Relaxed structures from a DFT study of interstitial H in amorphous In-Ga-Zn oxide (In:Ga:Zn = 5:1:3)

They can include metastable forms and reference structures, such as a clean host or a free molecule. Learned potentials proposed many of the starting structures, and made any amorphous part.

A periodic cell (Ga8HIn40O96Zn24, charge +1), relaxed in r2SCAN:
169
Lattice="12.9606 0 0 0 12.9606 0 0 0 12.9606" pbc="T T T"
O 10.49 2.217 0.087
In 6.58 4.052 0.435
O 2.074 4.765 0.437
In 2.27 6.942 0.352
Zn 7.988 11.758 0.417
In 11.514 0.359 0.494
O 4.508 10.374 0.615
Zn 11.257 3.888 0.766
O 4.752 5.09 0.829
O 6.684 7.688 0.814
O 8.898 9.962 0.847
O 0.471 1.027 0.896
Ga 3.654 3.541 0.91
O 10.501 5.737 1.036
Zn 1.127 11.926 1.138
O 6.429 12.744 1.188
O 9.831 12.367 1.32
O 5.334 2.512 1.372
O 11.644 9.093 1.538
O 0.682 6.788 1.724
Zn 2.999 9.559 1.678
Zn 11.694 7.101 1.785
O 2.792 12.801 1.773
Ga 10.39 10.552 1.934
O 3.515 7.559 2.002
O 12.434 3.685 2.248
Zn 5.39 11.304 2.232
In 1.135 4.787 2.314
O 7.278 4.928 2.252
In 5.421 6.435 2.27
Zn 1.693 1.431 2.384
In 7.823 8.796 2.376
O 2.712 3.182 2.533
Zn 9.204 5.511 2.481
O 1.448 10.469 2.532
Zn 9.432 0.713 2.676
In 6.029 1.169 2.818
O 11.877 11.333 2.865
O 11.193 1.391 3.146
O 7.994 1.787 3.304
O 3.976 10.21 3.323
O 8.782 7.137 3.432
O 9.483 9.835 3.418
O 6.796 10.432 3.364
In 12.787 9.482 3.484
Ga 11.58 3.068 3.743
Zn 7.309 3.645 3.695
O 11.635 7.514 3.708
O 6.18 7.747 3.678
In 2.761 11.934 3.721
O 4.963 12.707 3.788
O 10.098 4.207 3.851
In 2.684 7.228 3.875
O 1.059 0.555 4.028
O 4.277 5.657 4.081
O 1.355 5.559 4.231
In 3.941 3.615 4.305
In 11.764 12.7 4.348
O 5.734 2.632 4.42
O 9.614 12.595 4.478
In 5.287 9.4 4.678
O 1.117 8.284 4.792
In 10.042 8.29 4.836
In 8.318 10.992 4.817
Zn 12.787 6.716 4.931
Zn 8.491 1.045 5.174
In 7.454 6.859 5.163
O 12.626 3.061 5.29
O 11.522 9.745 5.347
O 2.363 2.967 5.442
O 7.417 4.721 5.351
O 3.805 8.079 5.487
O 8.023 8.976 5.54
Ga 0.83 1.567 5.578
O 3.131 12.207 5.735
In 9.492 4.488 5.778
In 5.183 12.548 5.898
O 7.322 12.606 5.923
In 1.165 4.557 6.102
O 12.419 0.282 6.209
O 9.437 6.646 6.199
In 4.438 6.153 6.347
O 8.618 2.496 6.351
O 5.52 10.465 6.489
O 4.594 4.081 6.589
O 12.43 5.784 6.603
In 6.466 3.084 6.682
In 2.124 8.583 6.743
O 1.139 10.476 6.681
O 6.214 7.04 6.832
O 2.391 6.255 6.896
Ga 12.377 9.946 6.921
O 5.153 1.355 7.095
O 1.763 1.356 7.2
Zn 3.473 2.461 7.155
H 12.666 7.351 7.236
Zn 7.236 9.556 7.219
O 8.79 10.702 7.462
In 1.921 12.202 7.463
O 0.028 8.221 7.611
O 10.004 4.368 7.763
Zn 8.027 12.438 7.816
Zn 11.628 12.935 7.956
O 11.566 10.941 8.203
O 1.141 4.103 8.266
In 12.014 4.544 8.348
In 9.581 6.499 8.347
In 9.306 2.418 8.431
O 3.091 8.976 8.524
O 9.712 0.349 8.575
In 4.724 10.303 8.647
O 3.623 12.054 8.642
O 7.174 2.848 8.687
O 10.425 8.373 8.697
Ga 9.967 10.144 8.73
O 11.851 2.513 8.908
O 6.455 9.172 8.906
In 2.339 5.792 8.954
In 6.288 7.136 8.958
O 6.481 12.238 8.966
O 0.471 12.882 9.011
In 1.108 2.014 9.089
O 4.423 6.221 9.126
In 4.905 0.666 9.162
O 3.404 2.172 9.242
O 7.87 5.837 9.262
O 11.236 6.01 9.652
In 12.294 8.009 9.76
O 1.242 7.157 10.024
In 7.445 4.022 10.415
O 9.415 2.921 10.49
O 9.817 10.617 10.487
Zn 9.831 12.55 10.487
In 2.388 8.843 10.581
O 0.398 9.817 10.556
Zn 3.86 3.207 10.79
O 2.749 4.858 10.788
O 4.138 10.065 10.817
In 0.148 11.895 10.816
Zn 6.872 11.897 10.813
In 11.496 2.535 11.026
Ga 4.487 5.943 11.017
O 0.749 2.473 11.1
O 6.129 7.202 11.147
O 11.493 0.36 11.231
O 5.446 4.362 11.168
O 5.163 0.089 11.289
Zn 1.076 4.336 11.742
O 9.107 7.629 11.73
O 8.368 12.866 11.721
In 10.636 6.15 11.834
O 3.684 7.401 11.849
O 11.975 7.714 11.826
Zn 8.887 9.561 11.815
O 1.947 12.457 11.801
O 12.015 4.456 11.94
O 7.021 10.32 11.9
Zn 8.816 1.762 12.095
O 7.068 2.479 12.133
In 3.795 11.71 12.125
O 8.051 5.101 12.249
In 5.421 8.97 12.2
Ga 7.566 6.865 12.274
Zn 1.756 1.353 12.399
O 3.418 2.341 12.488
Zn 5.713 1.194 12.789
In 12.776 9.353 12.75
O 1.866 9.012 12.87
O 12.556 11.433 12.907

A periodic cell (Ga8HIn40O96Zn24, charge +1), relaxed in HSE06:
169
Lattice="12.9606 0 0 0 12.9606 0 0 0 12.9606" pbc="T T T"
O 10.508 2.21 0.06
In 11.511 0.344 0.421
In 6.569 4.047 0.441
O 2.076 4.784 0.443
In 2.283 6.946 0.378
Zn 8.014 11.766 0.417
O 4.495 10.38 0.585
Zn 11.274 3.884 0.762
O 6.688 7.69 0.827
O 0.445 1.002 0.903
Ga 3.65 3.538 0.917
O 4.757 5.078 0.867
O 8.908 9.975 0.855
O 10.509 5.74 1.035
Zn 1.053 11.912 1.242
O 6.45 12.744 1.199
O 9.87 12.376 1.323
O 5.33 2.495 1.356
O 11.664 9.109 1.534
O 0.69 6.777 1.73
Zn 3.003 9.566 1.682
Zn 11.705 7.111 1.791
O 2.747 12.791 1.801
Ga 10.406 10.557 1.94
O 3.514 7.558 2.026
O 7.284 4.919 2.245
Zn 5.397 11.309 2.22
O 12.433 3.694 2.265
In 1.133 4.786 2.311
In 5.426 6.439 2.279
Zn 1.671 1.432 2.394
In 7.835 8.793 2.368
O 2.704 3.188 2.535
Zn 9.206 5.52 2.487
O 1.45 10.445 2.579
Zn 9.45 0.73 2.677
In 6.025 1.178 2.813
O 11.892 11.331 2.89
O 11.172 1.428 3.216
O 7.982 1.782 3.302
O 3.994 10.234 3.311
O 6.798 10.406 3.344
O 8.774 7.151 3.437
O 9.49 9.834 3.412
In 12.781 9.475 3.505
Zn 7.293 3.649 3.699
O 11.629 7.522 3.713
O 6.175 7.734 3.695
In 2.774 11.939 3.729
Ga 11.586 3.101 3.772
O 4.982 12.717 3.79
O 10.111 4.238 3.884
In 2.676 7.212 3.884
O 1.053 0.567 4.044
O 4.266 5.649 4.087
O 1.355 5.55 4.227
In 3.928 3.615 4.305
In 11.752 12.72 4.347
O 5.712 2.644 4.399
O 9.604 12.585 4.465
In 5.274 9.393 4.658
O 1.119 8.272 4.795
In 10.037 8.296 4.835
In 8.303 10.992 4.776
Zn 12.786 6.709 4.926
Zn 8.473 1.037 5.165
In 7.458 6.877 5.176
O 12.646 3.081 5.304
O 7.409 4.737 5.348
O 11.531 9.716 5.356
O 2.375 2.979 5.461
O 3.795 8.08 5.475
O 8.038 8.994 5.538
Ga 0.819 1.574 5.587
O 3.139 12.216 5.729
In 9.459 4.495 5.787
In 5.188 12.546 5.892
O 7.324 12.575 5.913
In 1.179 4.564 6.107
O 12.401 0.293 6.199
O 9.429 6.653 6.212
O 8.584 2.496 6.349
In 4.445 6.147 6.317
O 5.501 10.459 6.461
O 4.61 4.085 6.595
O 12.456 5.793 6.614
In 6.458 3.091 6.693
In 2.119 8.573 6.734
O 1.146 10.472 6.691
O 6.205 7.024 6.829
O 2.416 6.246 6.893
Ga 12.386 9.939 6.923
O 5.164 1.346 7.094
O 1.758 1.353 7.202
Zn 3.481 2.457 7.16
H 12.678 7.347 7.234
Zn 7.222 9.586 7.21
In 1.925 12.205 7.449
O 8.78 10.687 7.519
O 0.031 8.217 7.608
O 10.016 4.363 7.747
Zn 8.035 12.434 7.814
Zn 11.627 12.925 7.948
O 11.561 10.93 8.192
O 1.149 4.109 8.262
In 12.024 4.548 8.335
In 9.285 2.436 8.427
In 9.593 6.493 8.353
O 3.063 8.957 8.517
O 9.713 0.378 8.565
In 4.685 10.261 8.622
O 3.632 12.026 8.611
O 7.188 2.909 8.681
O 10.437 8.359 8.721
Ga 9.979 10.127 8.749
O 11.875 2.538 8.915
In 2.348 5.791 8.945
O 6.408 9.158 8.877
In 6.282 7.13 8.954
O 6.497 12.279 8.977
O 0.479 12.876 8.998
In 1.103 2.011 9.086
O 4.422 6.236 9.14
In 4.887 0.634 9.157
O 3.413 2.148 9.246
O 7.878 5.867 9.27
O 11.244 5.999 9.646
In 12.306 7.998 9.754
O 1.244 7.15 10.004
In 7.436 4.044 10.421
O 9.418 2.931 10.475
O 9.828 10.613 10.498
Zn 9.834 12.546 10.471
In 2.381 8.818 10.583
O 0.412 9.812 10.555
Zn 3.848 3.204 10.795
O 2.748 4.86 10.773
O 4.118 10.041 10.803
In 0.177 11.888 10.8
Zn 6.872 11.898 10.817
In 11.498 2.546 11.011
Ga 4.479 5.944 11.015
O 0.743 2.467 11.093
O 11.51 0.354 11.198
O 5.438 4.369 11.168
O 6.128 7.219 11.152
O 5.149 0.072 11.295
Zn 1.09 4.322 11.745
O 1.971 12.479 11.725
O 8.381 12.87 11.72
In 10.662 6.163 11.841
O 9.114 7.61 11.764
O 11.979 7.729 11.812
Zn 8.893 9.549 11.823
O 12.011 4.458 11.936
O 3.679 7.391 11.862
O 7.022 10.307 11.891
Zn 8.819 1.777 12.069
O 7.07 2.49 12.138
In 3.775 11.689 12.088
In 5.421 8.978 12.184
O 8.009 5.1 12.251
Ga 7.557 6.865 12.28
Zn 1.74 1.333 12.405
O 3.378 2.364 12.496
In 12.784 9.354 12.741
Zn 5.749 1.171 12.784
O 1.858 8.993 12.874
O 12.581 11.427 12.89

A periodic cell (Ga8HIn40O96Zn24, charge -1), relaxed in r2SCAN:
169
Lattice="12.9606 0 0 0 12.9606 0 0 0 12.9606" pbc="T T T"
O 10.478 2.207 0.08
In 2.04 6.995 0.374
Zn 8.016 11.718 0.402
In 11.495 0.334 0.477
In 6.578 4.022 0.457
O 2.025 4.786 0.487
O 4.57 10.358 0.63
Zn 11.22 3.917 0.713
O 4.76 5.054 0.83
O 6.742 7.678 0.804
O 8.953 9.919 0.797
O 0.461 0.939 0.858
Ga 3.636 3.537 0.876
O 10.579 5.763 1.065
O 6.492 12.74 1.215
O 5.325 2.457 1.317
Zn 0.889 11.716 1.336
O 9.825 12.33 1.302
O 11.688 9.026 1.531
O 2.726 12.566 1.601
Zn 3.05 9.525 1.676
Zn 11.936 7.015 1.855
Ga 10.446 10.498 1.874
O 3.557 7.567 1.959
O 12.423 3.688 2.189
O 7.335 4.902 2.241
In 5.422 6.464 2.238
O 0.952 6.796 2.237
Zn 5.446 11.311 2.238
Zn 1.772 1.294 2.264
In 1.186 4.669 2.409
In 7.851 8.794 2.365
O 2.742 3.038 2.48
Zn 9.254 5.511 2.461
Zn 9.413 0.676 2.656
O 1.49 10.339 2.668
O 11.983 11.349 2.703
In 6.032 1.207 2.83
O 11.213 1.31 3.061
O 8.007 1.785 3.303
O 4.045 10.229 3.299
O 8.811 7.128 3.423
O 9.512 9.859 3.382
O 6.837 10.448 3.376
In 12.794 9.376 3.493
O 6.242 7.778 3.645
Ga 11.58 2.994 3.661
Zn 7.334 3.671 3.72
In 2.783 11.881 3.708
O 10.104 4.131 3.841
In 2.564 7.183 3.782
O 4.921 12.748 3.751
O 1.135 0.447 3.937
O 11.705 7.462 3.893
O 4.528 5.649 4.055
In 3.88 3.685 4.283
O 1.906 5.218 4.262
In 11.764 12.602 4.296
O 5.719 2.683 4.408
O 9.627 12.59 4.469
In 5.285 9.362 4.668
In 10.037 8.312 4.801
In 8.332 10.997 4.841
O 1.106 8.219 4.87
O 12.725 2.925 5.118
Zn 8.526 1.072 5.166
In 7.461 6.829 5.15
O 11.522 9.927 5.231
O 7.506 4.71 5.384
O 3.759 8.058 5.406
Ga 0.918 1.464 5.497
O 2.425 2.828 5.46
O 8.047 8.954 5.519
Zn 12.613 7.078 5.621
O 3.135 12.244 5.722
In 9.636 4.528 5.794
In 5.173 12.57 5.88
O 7.303 12.659 5.88
In 1.123 4.46 6.033
O 12.449 0.213 6.132
In 4.4 6.16 6.238
O 9.449 6.656 6.2
O 8.687 2.51 6.349
O 12.236 5.397 6.434
O 5.527 10.467 6.459
O 4.586 4.106 6.608
O 1.183 10.5 6.631
In 6.47 3.118 6.659
O 6.177 7.047 6.806
In 2.103 8.553 6.762
Ga 12.405 9.995 6.823
O 2.35 6.237 6.889
O 5.177 1.358 7.118
Zn 3.484 2.435 7.146
O 1.732 1.316 7.206
Zn 7.219 9.532 7.178
O 8.742 10.77 7.318
O 12.873 8.238 7.354
In 1.928 12.191 7.472
O 9.959 4.414 7.843
Zn 7.977 12.483 7.787
Zn 11.621 12.921 7.89
O 11.535 10.925 8.133
O 1.124 4.083 8.237
In 9.303 2.429 8.421
In 12.005 4.576 8.393
In 9.535 6.507 8.376
O 9.701 0.346 8.532
O 10.3 8.409 8.544
O 3.121 8.989 8.506
Ga 9.898 10.181 8.604
O 3.65 12.054 8.599
O 7.173 2.873 8.666
In 4.744 10.313 8.669
O 11.811 2.526 8.884
In 2.307 5.779 8.936
In 6.222 7.129 8.949
O 6.472 9.164 8.882
O 6.476 12.244 8.985
O 0.404 12.87 8.977
In 1.072 2 9.069
In 4.882 0.658 9.203
O 3.382 2.162 9.229
O 4.362 6.269 9.194
O 7.819 5.862 9.287
In 12.307 8.145 9.42
O 11.305 6.141 9.644
O 1.185 7.227 9.893
In 7.41 4.022 10.417
O 9.656 10.641 10.35
Zn 9.799 12.558 10.447
O 9.386 2.881 10.483
O 0.468 9.818 10.471
In 2.418 8.827 10.574
Zn 3.803 3.22 10.771
O 2.676 4.867 10.791
O 4.139 10.082 10.843
In 0.158 11.882 10.802
Zn 6.842 11.864 10.837
In 11.465 2.511 11.007
O 0.709 2.464 11.076
O 5.387 4.358 11.135
Ga 4.433 5.948 11.072
O 11.465 0.331 11.222
O 6.134 7.214 11.173
H 11.424 8.5 11.175
O 5.128 0.024 11.332
O 2.003 12.549 11.519
O 8.354 12.858 11.717
Zn 1.043 4.328 11.785
O 9.232 7.582 11.779
Zn 8.912 9.524 11.751
O 11.99 4.426 11.874
In 11.014 6.364 11.879
O 3.6 7.388 11.894
O 7.053 10.28 11.896
Zn 8.8 1.754 12.09
O 7.047 2.466 12.104
O 7.971 5.068 12.245
In 5.42 8.963 12.209
Ga 7.63 6.849 12.254
In 3.681 11.706 12.259
Zn 1.712 1.31 12.352
O 3.337 2.362 12.462
In 12.726 9.212 12.593
O 12.823 7.074 12.732
Zn 5.761 1.133 12.781
O 12.534 11.335 12.845
O 1.87 9.137 12.895

A periodic cell (Ga8HIn40O96Zn24, charge -1), relaxed in HSE06:
169
Lattice="12.9606 0 0 0 12.9606 0 0 0 12.9606" pbc="T T T"
O 10.505 2.2 0.052
In 11.501 0.318 0.41
In 2.041 6.996 0.385
Zn 8.034 11.735 0.403
In 6.574 4.023 0.46
O 2.027 4.8 0.49
O 4.55 10.375 0.583
Zn 11.257 3.91 0.714
O 6.739 7.682 0.807
O 8.949 9.944 0.808
O 0.434 0.945 0.868
Ga 3.638 3.532 0.886
O 4.767 5.042 0.859
O 10.588 5.755 1.065
O 6.496 12.743 1.21
O 5.326 2.452 1.307
O 9.862 12.349 1.302
Zn 0.885 11.73 1.369
O 11.693 9.054 1.528
Zn 3.039 9.541 1.664
O 2.678 12.606 1.708
Zn 11.932 7.034 1.854
Ga 10.45 10.512 1.885
O 3.547 7.57 1.977
O 12.43 3.71 2.222
O 7.345 4.89 2.229
In 5.403 6.468 2.247
O 0.951 6.791 2.232
Zn 5.433 11.321 2.221
Zn 1.721 1.31 2.312
In 1.194 4.681 2.406
In 7.851 8.79 2.358
O 2.733 3.054 2.486
Zn 9.256 5.516 2.465
Zn 9.432 0.703 2.655
O 1.477 10.327 2.691
In 6.019 1.211 2.818
O 11.973 11.35 2.756
O 11.191 1.365 3.131
O 7.986 1.779 3.297
O 4.043 10.249 3.279
O 6.831 10.426 3.346
O 8.796 7.139 3.423
O 9.509 9.853 3.376
In 12.775 9.394 3.514
Ga 11.586 3.042 3.702
Zn 7.291 3.675 3.714
O 6.231 7.768 3.65
In 2.772 11.885 3.724
In 2.535 7.194 3.777
O 4.949 12.746 3.754
O 10.108 4.163 3.874
O 11.695 7.48 3.89
O 1.099 0.464 3.989
O 4.527 5.629 4.053
In 3.865 3.68 4.282
O 1.904 5.231 4.256
In 11.755 12.653 4.301
O 5.689 2.681 4.389
O 9.614 12.583 4.453
In 5.263 9.358 4.637
In 10.025 8.311 4.795
In 8.319 10.992 4.793
O 1.096 8.227 4.872
Zn 8.495 1.06 5.149
O 12.729 2.964 5.154
In 7.455 6.845 5.154
O 11.514 9.875 5.266
O 7.474 4.722 5.375
O 3.743 8.058 5.384
Ga 0.888 1.489 5.531
O 2.423 2.851 5.481
O 8.053 8.968 5.507
Zn 12.598 7.101 5.625
O 3.153 12.235 5.721
In 9.564 4.522 5.797
In 5.186 12.562 5.862
O 7.309 12.616 5.87
In 1.145 4.487 6.039
O 12.409 0.249 6.144
In 4.402 6.157 6.201
O 9.431 6.649 6.204
O 8.623 2.5 6.35
O 5.508 10.453 6.427
O 12.289 5.43 6.467
O 4.597 4.111 6.618
O 1.181 10.511 6.638
In 6.455 3.123 6.668
In 2.092 8.551 6.749
O 6.164 7.029 6.797
Ga 12.408 9.995 6.843
O 2.378 6.236 6.889
O 5.185 1.345 7.101
Zn 3.492 2.436 7.15
O 1.734 1.307 7.212
Zn 7.212 9.558 7.163
O 12.893 8.251 7.378
O 8.748 10.744 7.361
In 1.948 12.191 7.466
O 9.975 4.391 7.813
Zn 8.003 12.47 7.776
Zn 11.63 12.917 7.906
O 11.536 10.924 8.147
O 1.143 4.082 8.238
In 9.27 2.439 8.418
In 12.019 4.564 8.373
In 9.554 6.488 8.372
O 9.703 0.374 8.53
O 3.084 8.976 8.494
O 10.316 8.385 8.554
Ga 9.913 10.153 8.624
In 4.71 10.262 8.624
O 3.66 12.021 8.602
O 7.171 2.917 8.668
O 6.432 9.145 8.846
O 11.85 2.537 8.897
In 2.321 5.773 8.926
In 6.224 7.116 8.936
O 6.504 12.275 8.978
O 0.438 12.858 8.986
In 1.08 1.998 9.071
In 4.891 0.632 9.173
O 3.406 2.132 9.232
O 4.364 6.287 9.204
O 7.832 5.876 9.278
In 12.316 8.11 9.426
O 11.308 6.109 9.633
O 1.192 7.202 9.889
In 7.404 4.039 10.422
O 9.665 10.63 10.362
Zn 9.811 12.549 10.434
O 9.397 2.892 10.466
O 0.481 9.803 10.496
In 2.413 8.789 10.571
Zn 3.807 3.208 10.773
O 2.687 4.859 10.771
O 4.142 10.028 10.806
In 0.187 11.866 10.799
Zn 6.871 11.861 10.817
In 11.478 2.519 10.995
O 0.719 2.446 11.076
O 5.387 4.363 11.133
Ga 4.427 5.945 11.064
O 11.488 0.321 11.191
O 6.141 7.224 11.171
H 11.437 8.461 11.15
O 5.139 0.026 11.308
O 2.009 12.521 11.566
O 8.373 12.863 11.714
Zn 1.066 4.31 11.782
O 9.241 7.571 11.811
Zn 8.915 9.517 11.767
O 12.002 4.426 11.873
In 11.029 6.362 11.885
O 3.597 7.372 11.899
O 7.048 10.273 11.883
Zn 8.811 1.77 12.065
O 7.058 2.478 12.112
In 3.722 11.66 12.135
O 7.945 5.071 12.239
In 5.431 8.958 12.2
Ga 7.628 6.851 12.256
Zn 1.714 1.294 12.376
O 3.321 2.376 12.47
In 12.745 9.218 12.606
O 12.818 7.093 12.736
Zn 5.789 1.122 12.772
O 12.552 11.335 12.845
O 1.875 9.116 12.897

A periodic cell (Ga8HIn40O96Zn24, charge +1), relaxed in r2SCAN:
169
Lattice="12.9606 0 0 0 12.9606 0 0 0 12.9606" pbc="T T T"
O 10.497 2.21 0.091
In 6.562 4.051 0.437
O 2.058 4.77 0.443
In 2.282 6.938 0.369
Zn 7.989 11.743 0.414
In 11.509 0.324 0.515
O 4.51 10.364 0.627
Zn 11.252 3.902 0.751
O 4.739 5.087 0.844
O 6.683 7.685 0.811
O 8.917 9.938 0.832
O 0.465 0.996 0.894
Ga 3.634 3.541 0.904
O 10.539 5.758 1.066
Zn 1.157 11.921 1.086
O 6.429 12.734 1.183
O 9.806 12.356 1.315
O 5.326 2.51 1.369
O 11.651 9.033 1.574
O 0.685 6.793 1.735
Zn 3 9.553 1.686
O 2.811 12.82 1.781
Ga 10.394 10.531 1.922
Zn 11.716 7.054 1.986
O 3.519 7.562 2.016
O 12.437 3.667 2.224
O 7.284 4.928 2.249
Zn 5.391 11.291 2.242
In 1.121 4.801 2.342
In 5.42 6.44 2.275
Zn 1.679 1.416 2.391
In 7.83 8.792 2.371
O 2.696 3.168 2.517
Zn 9.21 5.492 2.483
O 1.456 10.495 2.495
Zn 9.41 0.706 2.667
In 6.009 1.157 2.809
O 11.873 11.345 2.816
O 11.18 1.366 3.135
O 7.975 1.795 3.295
O 3.965 10.204 3.341
O 8.816 7.137 3.42
O 9.482 9.836 3.411
O 6.801 10.423 3.374
In 12.812 9.508 3.463
Ga 11.579 3.042 3.712
Zn 7.231 3.642 3.675
O 6.205 7.756 3.671
In 2.757 11.938 3.724
O 4.977 12.681 3.783
O 10.127 4.211 3.892
In 2.68 7.223 3.896
O 11.749 7.49 3.918
O 1.032 0.522 4.027
O 4.349 5.662 4.09
O 1.484 5.532 4.227
In 3.923 3.635 4.266
O 5.696 2.613 4.421
In 11.736 12.659 4.352
O 9.589 12.595 4.464
In 5.28 9.39 4.681
In 10.057 8.311 4.828
O 1.218 8.426 4.769
In 8.319 10.983 4.832
Zn 8.453 1.039 5.151
O 12.656 3.078 5.24
In 7.466 6.859 5.151
O 7.338 4.717 5.338
O 11.538 9.847 5.318
O 2.39 2.89 5.407
O 3.819 8.07 5.518
O 8.06 8.952 5.543
Ga 0.804 1.545 5.568
Zn 12.775 7.277 5.562
H 11.829 5.063 5.749
O 3.143 12.255 5.738
In 9.366 4.418 5.782
In 5.189 12.537 5.892
O 7.314 12.602 5.926
In 1.262 4.534 6.034
O 12.351 0.336 6.197
O 9.442 6.587 6.182
O 8.53 2.47 6.364
O 12.309 5.551 6.434
In 4.447 6.158 6.35
O 5.535 10.455 6.491
O 4.547 4.082 6.604
In 6.405 3.074 6.693
O 1.162 10.561 6.663
O 6.235 7.037 6.831
In 2.144 8.662 6.78
O 2.365 6.243 6.868
Ga 12.41 9.982 6.917
O 5.143 1.341 7.104
Zn 3.456 2.422 7.129
O 1.727 1.365 7.204
Zn 7.248 9.534 7.211
O 0.012 8.223 7.386
O 8.795 10.708 7.408
In 1.962 12.228 7.495
O 10.016 4.301 7.739
Zn 8.023 12.425 7.813
Zn 11.641 12.954 7.971
O 1.105 4.114 8.209
O 11.564 10.96 8.202
In 9.588 6.48 8.321
In 9.244 2.391 8.444
In 11.995 4.455 8.423
O 3.145 9.002 8.536
O 9.695 0.344 8.578
O 10.405 8.372 8.636
O 7.123 2.833 8.712
Ga 9.964 10.145 8.69
In 4.775 10.326 8.673
O 3.65 12.067 8.675
O 11.87 2.441 8.939
In 2.345 5.777 8.922
O 6.494 9.166 8.912
In 6.304 7.13 8.956
O 6.482 12.219 8.97
O 0.492 12.882 9.034
In 1.121 2.006 9.108
O 4.431 6.217 9.106
In 4.93 0.685 9.175
O 3.393 2.17 9.239
O 7.88 5.814 9.247
O 11.262 6.009 9.586
In 12.347 8.023 9.558
O 1.266 7.181 9.935
In 7.44 4.022 10.43
O 9.76 10.613 10.442
O 9.413 2.914 10.488
O 0.438 9.82 10.493
Zn 9.832 12.538 10.488
In 2.395 8.85 10.578
Zn 3.852 3.211 10.786
O 2.733 4.859 10.767
O 4.158 10.065 10.831
In 0.152 11.868 10.82
Zn 6.885 11.889 10.818
Ga 4.482 5.947 11
O 0.747 2.476 11.116
In 11.492 2.501 11.052
O 6.136 7.195 11.142
O 11.492 0.333 11.246
O 5.433 4.364 11.17
O 5.171 0.092 11.291
O 9.113 7.613 11.733
O 11.974 7.774 11.656
O 8.369 12.867 11.722
Zn 1.073 4.338 11.751
In 10.695 6.204 11.837
O 3.684 7.395 11.846
Zn 8.889 9.546 11.794
O 12.002 4.467 11.915
O 7.024 10.317 11.913
O 1.939 12.425 11.863
Zn 8.815 1.758 12.106
O 7.067 2.479 12.135
In 3.813 11.708 12.133
In 5.427 8.96 12.21
O 8.034 5.09 12.262
Ga 7.569 6.855 12.277
Zn 1.755 1.347 12.409
O 3.408 2.346 12.48
In 12.754 9.303 12.737
Zn 5.724 1.188 12.793
O 1.851 8.99 12.859
O 12.533 11.382 12.894
